Relaxed crystal structures

PdAg3 (Pm-3m), relaxed in r2SCAN:
{"group": "Pm-3m", "cell": {"a": 4.049}, "sites": [["Pd", "1a", 0, 0, 0], ["Ag", "3c", 0, 0.5, 0.5]]}

PdCu3 (I4/mmm), relaxed in r2SCAN:
{"group": "I4/mmm", "cell": {"a": 3.711, "c": 7.198}, "sites": [["Pd", "2a", 0, 0, 0], ["Cu", "2b", 0, 0, 0.5], ["Cu", "4d", 0, 0.5, 0.25]]}

PdAg3 (Cmmm), relaxed in r2SCAN:
{"group": "Cmmm", "cell": {"a": 7.961, "b": 5.747, "c": 2.9}, "sites": [["Pd", "2a", 0, 0, 0], ["Ag", "2b", 0.5, 0, 0], ["Ag", "4f", 0.25, 0.25, 0.5]]}

RhAg3 (Cmmm), no spin, relaxed in r2SCAN:
{"group": "Cmmm", "cell": {"a": 8.107, "b": 5.75, "c": 2.783}, "sites": [["Rh", "2a", 0, 0, 0], ["Ag", "2b", 0.5, 0, 0], ["Ag", "4f", 0.25, 0.25, 0.5]]}

PdAg3 (Pmm2), relaxed in r2SCAN:
{"group": "Pmm2", "cell": {"a": 2.892, "b": 4.683, "c": 4.91}, "sites": [["Pd", "1a", 0, 0, 0], ["Ag", "1c", 0.5, 0, 0.5011], ["Ag", "1b", 0, 0.5, 0.3359], ["Ag", "1d", 0.5, 0.5, 0.842]]}

PdCu3 (P63/mmc), relaxed in r2SCAN:
{"group": "P6_3/mmc", "cell": {"a": 5.206, "c": 4.221}, "sites": [["Cu", "6h", 0.8371, 0.6742, 0.25], ["Pd", "2c", "1/3", "2/3", 0.25]]}
